Relaxed structures from a DFT study of Au on Si's site next to B on Si's site in Si (Fd-3m)

They can include metastable forms, forms that only their symmetry keeps from distorting, and reference structures, such as a clean host or a free molecule. Many lattices were held, and may come from another functional. Learned potentials proposed many of the starting structures, and made any amorphous part.

A supercell with the defect (1 Au, 1 B and 214 Si atoms, charge +1, net moment 1 μB), relaxed in r2SCAN:
216
Lattice="16.3327 0 0 0 0 16.3327 0 -16.3327 0" pbc="T T T"
Si 6.121 -15.654 0.672
Si 11.576 -15.659 0.677
Si 0.684 -15.649 0.679
Si 3.402 -12.931 0.674
Si 8.85 -12.935 0.68
Si 14.303 -12.94 0.669
Si 0.679 -10.212 0.672
Si 6.124 -10.209 0.68
Si 11.571 -10.213 0.683
Si 3.398 -7.483 0.68
Si 8.844 -7.489 0.684
Si 14.287 -7.486 0.681
Si 0.673 -4.757 0.677
Si 6.119 -4.762 0.683
Si 11.561 -4.772 0.692
Si 3.392 -2.03 0.669
Si 8.847 -2.046 0.681
Si 14.29 -2.043 0.685
Si 4.764 -14.291 2.037
Si 10.211 -14.294 2.042
Si 15.654 -14.293 2.042
Si 2.042 -11.568 2.037
Si 7.487 -11.57 2.041
Si 12.931 -11.577 2.039
Si 4.763 -8.845 2.041
Si 10.208 -8.85 2.044
Si 15.653 -8.847 2.041
Si 2.038 -6.121 2.042
Si 7.483 -6.125 2.044
Si 12.931 -6.127 2.047
Si 4.755 -3.402 2.039
Si 10.206 -3.402 2.047
Si 15.651 -3.4 2.047
Si 2.039 -0.678 2.042
Si 7.486 -0.68 2.041
Si 12.932 -0.681 2.047
Si 3.404 -15.65 3.401
Si 8.856 -15.658 3.409
Si 14.294 -15.654 3.405
Si 0.683 -12.929 3.401
Si 6.127 -12.932 3.401
Si 11.575 -12.938 3.407
Si 3.401 -10.206 3.401
Si 8.848 -10.211 3.405
Si 14.298 -10.214 3.407
Si 0.675 -7.477 3.409
Si 6.122 -7.484 3.405
Si 11.569 -7.489 3.407
Si 3.395 -4.758 3.406
Si 8.844 -4.763 3.407
Si 14.29 -4.763 3.406
Si 0.679 -2.039 3.405
Si 6.119 -2.035 3.407
Si 11.569 -2.043 3.406
Si 2.044 -14.289 4.761
Si 7.491 -14.293 4.763
Si 12.937 -14.295 4.771
Si 4.766 -11.567 4.761
Si 10.211 -11.572 4.764
Si 15.654 -11.578 4.772
Si 2.04 -8.842 4.763
Si 7.486 -8.847 4.764
Si 12.929 -8.846 4.77
Si 4.761 -6.121 4.764
Si 10.207 -6.126 4.768
Si 15.653 -6.105 4.781
Si 2.038 -3.396 4.771
Si 7.486 -3.404 4.77
Si 12.935 -3.398 4.765
Si 4.754 -0.678 4.772
Si 10.228 -0.68 4.781
Si 15.656 -0.677 4.769
Si 6.125 -15.651 6.123
Si 0.685 -15.647 6.129
Si 3.405 -12.928 6.122
Si 8.853 -12.934 6.127
Si 14.299 -12.948 6.14
Si 0.682 -10.208 6.123
Si 6.126 -10.207 6.126
Si 11.574 -10.214 6.13
Si 3.399 -7.479 6.127
Si 8.847 -7.486 6.13
Si 14.298 -7.477 6.135
Si 6.119 -4.759 6.13
Si 11.574 -4.758 6.126
Si 3.385 -2.034 6.14
Si 8.856 -2.034 6.136
Si 14.292 -2.04 6.128
Si 11.601 -15.66 6.154
Si 0.673 -4.732 6.153
Si 4.766 -14.288 7.483
Si 10.221 -14.296 7.488
Si 15.657 -14.313 7.508
Si 2.044 -11.566 7.483
Si 7.491 -11.57 7.485
Si 12.938 -11.578 7.487
Si 4.763 -8.842 7.485
Si 10.211 -8.849 7.487
Si 15.653 -8.848 7.488
Si 2.037 -6.112 7.488
Si 7.484 -6.122 7.487
Si 12.923 -6.111 7.499
Si 4.755 -3.395 7.487
Si 10.222 -3.409 7.499
Si 15.668 -3.335 7.529
Si 2.02 -0.676 7.508
Si 7.485 -0.68 7.488
Si 12.997 -0.665 7.529
Si 3.398 -15.646 8.842
Si 8.848 -15.65 8.843
Si 0.687 -12.934 8.842
Si 6.126 -12.929 8.845
Si 3.404 -10.207 8.845
Si 14.294 -10.212 8.848
Si 0.683 -7.485 8.843
Si 6.12 -2.038 8.848
Si 11.601 -12.96 8.851
Si 8.855 -10.215 8.85
Si 6.118 -7.477 8.85
Si 11.574 -7.484 8.854
Si 8.85 -4.759 8.854
Si 3.373 -4.732 8.851
Si 14.319 -4.733 8.861
Si 11.601 -2.015 8.863
Si 14.446 -15.768 8.963
Si 0.565 -1.887 8.963
B 15.796 -0.537 10.067
Si 2.022 -14.31 10.205
Si 7.487 -14.292 10.206
Si 12.996 -14.334 10.19
Si 4.758 -11.575 10.205
Si 10.23 -11.585 10.203
Si 15.658 -11.574 10.204
Si 12.933 -8.852 10.208
Si 2.041 -8.847 10.206
Si 7.487 -8.846 10.206
Si 4.747 -6.103 10.204
Si 10.208 -6.125 10.207
Si 15.651 -6.13 10.21
Si 7.481 -3.399 10.208
Si 12.928 -3.407 10.243
Si 1.999 -3.336 10.19
Si 4.759 -0.675 10.204
Si 10.204 -0.682 10.21
Si 0.567 -15.766 11.415
Au 14.499 -1.833 11.358
Si 11.602 -15.668 11.541
Si 0.665 -4.731 11.54
Si 6.122 -15.651 11.566
Si 3.39 -12.942 11.562
Si 8.86 -12.94 11.559
Si 14.295 -12.935 11.567
Si 0.681 -10.211 11.566
Si 6.122 -10.211 11.562
Si 11.571 -10.212 11.569
Si 3.392 -7.473 11.559
Si 8.846 -7.486 11.574
Si 14.29 -7.49 11.571
Si 6.121 -4.761 11.569
Si 11.57 -4.763 11.594
Si 3.398 -2.038 11.566
Si 8.843 -2.042 11.571
Si 4.758 -14.29 12.923
Si 10.224 -14.304 12.935
Si 15.672 -14.332 12.865
Si 2.042 -11.574 12.923
Si 7.49 -11.575 12.93
Si 12.938 -11.57 12.924
Si 10.208 -8.852 12.929
Si 15.654 -8.851 12.928
Si 4.758 -8.842 12.93
Si 2.028 -6.108 12.935
Si 7.481 -6.125 12.929
Si 12.925 -6.142 12.937
Si 4.762 -3.395 12.924
Si 10.191 -3.407 12.937
Si 15.617 -3.403 12.931
Si 2 -0.66 12.865
Si 7.481 -0.679 12.928
Si 12.931 -0.714 12.932
Si 3.376 -15.653 14.259
Si 8.851 -15.658 14.286
Si 14.321 -15.667 14.259
Si 0.679 -12.957 14.259
Si 6.123 -12.934 14.286
Si 11.578 -12.932 14.284
Si 3.399 -10.209 14.286
Si 8.847 -10.213 14.291
Si 14.293 -10.212 14.29
Si 0.674 -7.481 14.286
Si 6.12 -7.486 14.291
Si 11.562 -7.497 14.3
Si 3.401 -4.755 14.284
Si 8.836 -4.771 14.3
Si 14.268 -4.76 14.289
Si 11.573 -2.064 14.289
Si 0.665 -2.011 14.258
Si 6.121 -2.04 14.29
Si 2.04 -14.293 15.64
Si 7.487 -14.292 15.649
Si 12.927 -14.304 15.638
Si 4.764 -11.568 15.649
Si 15.659 -11.584 15.632
Si 2.041 -8.845 15.649
Si 2.028 -3.405 15.637
Si 4.748 -0.674 15.632
Si 10.21 -11.573 15.653
Si 12.932 -8.853 15.654
Si 7.484 -8.848 15.652
Si 4.759 -6.123 15.653
Si 10.205 -6.128 15.656
Si 15.655 -6.124 15.652
Si 7.48 -3.4 15.654
Si 12.924 -3.408 15.671
Si 10.209 -0.678 15.652
Si 15.65 -0.682 15.658

A supercell with the defect (1 Au, 1 B and 62 Si atoms, charge +1, net moment 1 μB), relaxed in r2SCAN:
64
Lattice="10.8884 0 0 0 0 10.8885 0 -10.8885 0" pbc="T T T"
Si 6.005 -10.328 0.531
Au 3.586 -1.857 0.498
Si 0.704 -10.209 0.642
Si 6.124 -4.742 0.64
Si 3.403 -7.491 0.681
Si 8.834 -7.499 0.656
Si 0.677 -4.767 0.697
Si 8.842 -2.041 0.681
Si 4.786 -8.882 1.976
Si 2.045 -6.135 2.039
Si 10.199 -3.398 2.039
Si 7.45 -0.658 1.976
Si 10.208 -8.849 2.052
Si 7.483 -6.123 2.052
Si 4.751 -3.418 2.054
Si 2.027 -0.691 2.057
Si 3.442 -10.21 3.38
Si 8.827 -10.215 3.381
Si 0.681 -7.487 3.404
Si 6.118 -7.505 3.38
Si 3.387 -4.767 3.405
Si 8.846 -4.763 3.403
Si 0.678 -2.056 3.406
Si 6.122 -2.003 3.379
Si 2.032 -8.85 4.765
Si 7.486 -8.846 4.759
Si 4.774 -6.127 4.765
Si 10.205 -6.127 4.767
Si 2.044 -3.4 4.773
Si 7.482 -3.411 4.764
Si 4.766 -0.677 4.775
Si 10.205 -0.67 4.766
Si 0.703 -10.218 6.144
Si 6.132 -10.202 6.131
Si 3.428 -7.5 6.14
Si 8.847 -7.485 6.125
Si 0.68 -4.764 6.127
Si 6.115 -4.741 6.144
Si 3.401 -2.043 6.129
Si 8.832 -2.017 6.139
Si 4.766 -8.873 7.512
Si 10.213 -8.847 7.485
Si 2.033 -6.123 7.49
Si 7.486 -6.119 7.485
Si 10.209 -3.411 7.489
Si 4.785 -3.336 7.521
Si 2.109 -0.659 7.522
Si 7.46 -0.678 7.512
Si 8.839 -10.2 8.84
Si 6.134 -7.494 8.84
Si 3.443 -4.741 8.849
Si 0.703 -7.505 8.854
Si 8.829 -4.742 8.854
Si 0.704 -2.002 8.85
Si 3.553 -10.327 8.966
Si 6.007 -1.891 8.965
B 4.91 -0.534 10.061
Si 2.107 -8.882 10.186
Si 7.46 -8.873 10.209
Si 4.769 -6.137 10.204
Si 10.207 -6.126 10.198
Si 2.029 -3.418 10.223
Si 7.452 -3.337 10.185
Si 10.197 -0.676 10.205

A supercell with the defect (1 Au, 1 B and 62 Si atoms, charge +1, net moment 1 μB), relaxed in HSE06:
64
Lattice="10.8884 0 0 0 0 10.8885 0 -10.8885 0" pbc="T T T"
Si 6.011 -10.322 0.527
Au 3.598 -1.845 0.486
Si 0.704 -10.212 0.637
Si 6.121 -4.74 0.636
Si 3.403 -7.493 0.681
Si 8.834 -7.499 0.657
Si 0.672 -4.773 0.706
Si 8.84 -2.042 0.681
Si 4.789 -8.881 1.974
Si 2.044 -6.139 2.041
Si 10.194 -3.4 2.041
Si 7.451 -0.655 1.974
Si 10.21 -8.852 2.051
Si 7.48 -6.122 2.051
Si 4.75 -3.428 2.065
Si 2.017 -0.692 2.066
Si 3.447 -10.212 3.378
Si 8.827 -10.216 3.381
Si 0.679 -7.49 3.406
Si 6.117 -7.506 3.381
Si 3.38 -4.773 3.413
Si 8.843 -4.765 3.406
Si 0.672 -2.064 3.413
Si 6.119 -1.998 3.378
Si 2.032 -8.853 4.762
Si 7.488 -8.844 4.758
Si 4.775 -6.128 4.766
Si 10.205 -6.128 4.767
Si 2.042 -3.402 4.778
Si 7.479 -3.411 4.762
Si 4.767 -0.677 4.777
Si 10.205 -0.669 4.767
Si 0.703 -10.219 6.146
Si 6.133 -10.2 6.13
Si 3.426 -7.501 6.139
Si 8.847 -7.486 6.126
Si 0.678 -4.766 6.13
Si 6.114 -4.741 6.145
Si 3.401 -2.043 6.131
Si 8.832 -2.018 6.139
Si 4.768 -8.871 7.509
Si 10.215 -8.845 7.484
Si 2.033 -6.122 7.492
Si 7.487 -6.117 7.484
Si 10.21 -3.411 7.492
Si 4.787 -3.333 7.521
Si 2.111 -0.657 7.522
Si 7.462 -0.676 7.509
Si 8.841 -10.199 8.838
Si 6.134 -7.493 8.838
Si 0.703 -7.506 8.856
Si 3.447 -4.74 8.851
Si 8.827 -4.742 8.856
Si 0.705 -1.999 8.852
Si 3.556 -10.323 8.962
Si 6.01 -1.888 8.962
B 4.923 -0.521 10.049
Si 2.11 -8.882 10.184
Si 7.464 -8.869 10.205
Si 4.769 -6.139 10.203
Si 10.206 -6.127 10.197
Si 2.019 -3.428 10.223
Si 7.451 -3.335 10.183
Si 10.194 -0.676 10.203

A supercell with the defect (1 Au, 1 B and 62 Si atoms, charge +1, net moment 1 μB), relaxed in PBEsol:
64
Lattice="10.8884 0 0 0 0 10.8885 0 -10.8885 0" pbc="T T T"
Si 5.992 -10.341 0.528
Au 3.599 -1.842 0.482
Si 0.706 -10.208 0.643
Si 6.126 -4.739 0.641
Si 3.402 -7.491 0.682
Si 8.833 -7.5 0.654
Si 0.682 -4.763 0.691
Si 8.843 -2.042 0.681
Si 4.789 -8.883 1.973
Si 2.047 -6.13 2.037
Si 4.742 -3.401 2.037
Si 10.203 -3.397 2.037
Si 2.043 -0.7 2.041
Si 7.449 -0.655 1.973
Si 10.208 -8.848 2.053
Si 7.483 -6.123 2.052
Si 3.441 -10.208 3.378
Si 8.827 -10.215 3.38
Si 0.682 -7.484 3.402
Si 6.118 -7.506 3.38
Si 3.394 -4.762 3.4
Si 8.848 -4.762 3.402
Si 0.682 -2.049 3.401
Si 6.123 -2.003 3.376
Si 2.031 -8.849 4.764
Si 7.484 -8.848 4.763
Si 4.774 -6.126 4.764
Si 10.204 -6.127 4.767
Si 2.046 -3.398 4.767
Si 7.482 -3.412 4.763
Si 4.766 -0.678 4.775
Si 10.206 -0.67 4.765
Si 0.704 -10.218 6.145
Si 6.129 -10.204 6.138
Si 3.43 -7.502 6.141
Si 8.847 -7.486 6.126
Si 0.682 -4.763 6.123
Si 6.115 -4.741 6.144
Si 3.401 -2.044 6.128
Si 8.831 -2.015 6.14
Si 4.759 -8.88 7.52
Si 10.211 -8.849 7.488
Si 2.032 -6.123 7.489
Si 7.483 -6.122 7.488
Si 10.21 -3.412 7.488
Si 4.787 -3.333 7.522
Si 2.112 -0.657 7.523
Si 7.454 -0.685 7.519
Si 8.834 -10.202 8.843
Si 6.131 -7.499 8.843
Si 3.443 -4.739 8.847
Si 0.707 -2.003 8.848
Si 0.704 -7.506 8.855
Si 8.828 -4.741 8.854
Si 3.556 -10.342 8.98
Si 5.993 -1.889 8.979
B 4.892 -0.553 10.081
Si 2.11 -8.884 10.184
Si 7.454 -8.878 10.216
Si 4.768 -6.136 10.205
Si 10.208 -6.125 10.198
Si 2.044 -3.403 10.23
Si 7.45 -3.334 10.183
Si 10.197 -0.676 10.205

A supercell with the defect (1 Au, 1 B and 62 Si atoms, charge +1, net moment 1 μB), relaxed in RPBE:
64
Lattice="10.8884 0 0 0 0 10.8885 0 -10.8885 0" pbc="T T T"
Si 6.001 -10.331 0.529
Au 3.596 -1.847 0.488
Si 0.703 -10.206 0.643
Si 6.127 -4.742 0.64
Si 3.403 -7.491 0.681
Si 8.834 -7.499 0.656
Si 0.676 -4.769 0.696
Si 8.842 -2.041 0.681
Si 4.789 -8.882 1.975
Si 2.046 -6.134 2.038
Si 10.199 -3.398 2.038
Si 7.45 -0.655 1.974
Si 10.208 -8.849 2.052
Si 7.483 -6.124 2.051
Si 4.755 -3.42 2.057
Si 2.025 -0.688 2.059
Si 3.441 -10.207 3.381
Si 8.827 -10.215 3.38
Si 0.681 -7.486 3.403
Si 6.117 -7.506 3.38
Si 3.388 -4.768 3.407
Si 8.846 -4.763 3.403
Si 0.677 -2.056 3.407
Si 6.124 -2.002 3.379
Si 2.032 -8.85 4.765
Si 7.485 -8.847 4.76
Si 4.774 -6.128 4.766
Si 10.205 -6.127 4.767
Si 2.044 -3.4 4.772
Si 7.482 -3.411 4.764
Si 4.766 -0.678 4.775
Si 10.205 -0.67 4.766
Si 0.704 -10.219 6.145
Si 6.131 -10.202 6.134
Si 3.428 -7.501 6.139
Si 8.847 -7.486 6.125
Si 0.68 -4.764 6.126
Si 6.114 -4.741 6.145
Si 3.401 -2.043 6.128
Si 8.832 -2.017 6.139
Si 4.762 -8.874 7.514
Si 10.213 -8.847 7.486
Si 2.033 -6.123 7.489
Si 7.485 -6.12 7.486
Si 10.209 -3.41 7.489
Si 4.787 -3.333 7.522
Si 2.111 -0.657 7.522
Si 7.459 -0.681 7.514
Si 8.838 -10.201 8.841
Si 6.133 -7.496 8.841
Si 3.443 -4.742 8.846
Si 0.704 -2.003 8.847
Si 0.704 -7.506 8.855
Si 8.828 -4.741 8.855
Si 3.556 -10.331 8.97
Si 6.003 -1.888 8.969
B 4.911 -0.534 10.062
Si 2.109 -8.883 10.184
Si 7.459 -8.874 10.212
Si 4.768 -6.137 10.204
Si 10.206 -6.127 10.197
Si 2.026 -3.421 10.219
Si 7.451 -3.335 10.183
Si 10.197 -0.676 10.205
